Relaxed structures: Ca2Pt2Pd2P3

Films of Ca2Pt2Pd2P3 with (100) faces were cut to different thicknesses. Each has the bulk's composition, and bare surfaces. Indices refer to the conventional cell of the ordered crystal (I-4m2). The in-plane lattice was held at the bulk's, and all atoms relaxed.

The (100) surface of Ca2Pt2Pd2P3 (I-4m2), 4.1 Å film, relaxed in PBEsol:
18
Lattice="4.0842 0.0001 0 0.0003 18.8751 0 0 0 15.0429" pbc="T T F"
P 2.042 1.186 5.879
Pd 0 18.738 5.978
P 2.043 17.449 6.228
Pt 2.041 3.339 6.532
Ca 2.042 7.399 6.725
P 0.001 14.259 6.778
Ca 2.042 11.859 6.888
Pt 2.043 15.268 6.919
Pd 0 9.597 7.008
Pd 2.042 0.16 8.035
Pt 0.001 5.83 8.124
Ca 4.084 2.421 8.155
P 2.043 4.822 8.265
Ca 0.001 16.837 8.318
Pt 4.083 12.777 8.511
P 0 8.012 8.816
Pd 2.042 9.3 9.065
P 0 10.623 9.164

The (100) surface of Ca2Pt2Pd2P3 (I-4m2), 6.1 Å film, relaxed in PBEsol:
27
Lattice="4.0842 0.0001 0 0.0003 18.8751 0 0 0 17.085" pbc="T T F"
P 2.044 1.208 6.433
P 0.001 14.247 6.425
Pt 2.043 15.222 6.35
P 2.044 17.488 6.504
Pd 0.003 18.787 6.507
Ca 2.041 12.03 6.631
Ca 2.038 7.104 6.662
Pd 4.081 9.446 6.672
Pt 2.047 3.432 6.756
Ca 0.003 2.307 8.543
P 2.038 4.764 8.543
Pt 4.08 5.768 8.543
P 4.08 8.055 8.543
Pd 2.039 9.522 8.543
P 4.083 10.98 8.543
Pt 4.084 13.296 8.543
Ca 0.002 16.415 8.543
Pd 2.045 18.811 8.543
Pt 2.047 3.432 10.33
Ca 2.038 7.104 10.423
Pd 4.081 9.446 10.413
Ca 2.041 12.03 10.454
P 2.044 17.488 10.582
Pd 0.003 18.787 10.578
P 2.044 1.208 10.652
P 0.001 14.247 10.66
Pt 2.043 15.222 10.735

The (100) surface of Ca2Pt2Pd2P3 (I-4m2), 8.2 Å film, relaxed in PBEsol:
36
Lattice="4.0842 0.0001 0 0.0003 18.8751 0 0 0 19.127" pbc="T T F"
P 2.042 1.181 6.304
P 2.042 17.448 6.428
Pd 0.001 18.747 6.389
P 0 14.184 6.542
Pt 2.043 15.173 6.46
Pt 2.036 3.421 6.551
Ca 2.044 7.227 6.699
Pd 0.001 9.473 6.787
Ca 2.042 11.979 6.788
Ca 4.083 2.408 8.33
P 2.044 4.742 8.365
Pt 0.002 5.787 8.409
Pd 2.042 18.857 8.426
Ca 0.001 16.418 8.48
P 0.001 8.058 8.693
Pd 2.042 9.501 8.71
P 0 10.922 8.729
Pt 0 13.224 8.682
Pd 0 0.063 10.418
P 2.042 1.484 10.398
Pt 2.042 3.787 10.445
P 2.043 17.495 10.434
Ca 2.042 6.981 10.648
Pd 0 9.42 10.702
Pt 2.044 15.224 10.719
Ca 2.041 11.846 10.798
P 0.002 14.18 10.762
Pd 2.043 0.036 12.341
Ca 0 2.542 12.34
Ca 0.002 16.665 12.429
P 2.042 4.747 12.586
Pt 4.078 12.859 12.576
Pt 0 5.736 12.668
P 0 8.01 12.699
Pd 2.042 9.309 12.738
P 0 10.618 12.823
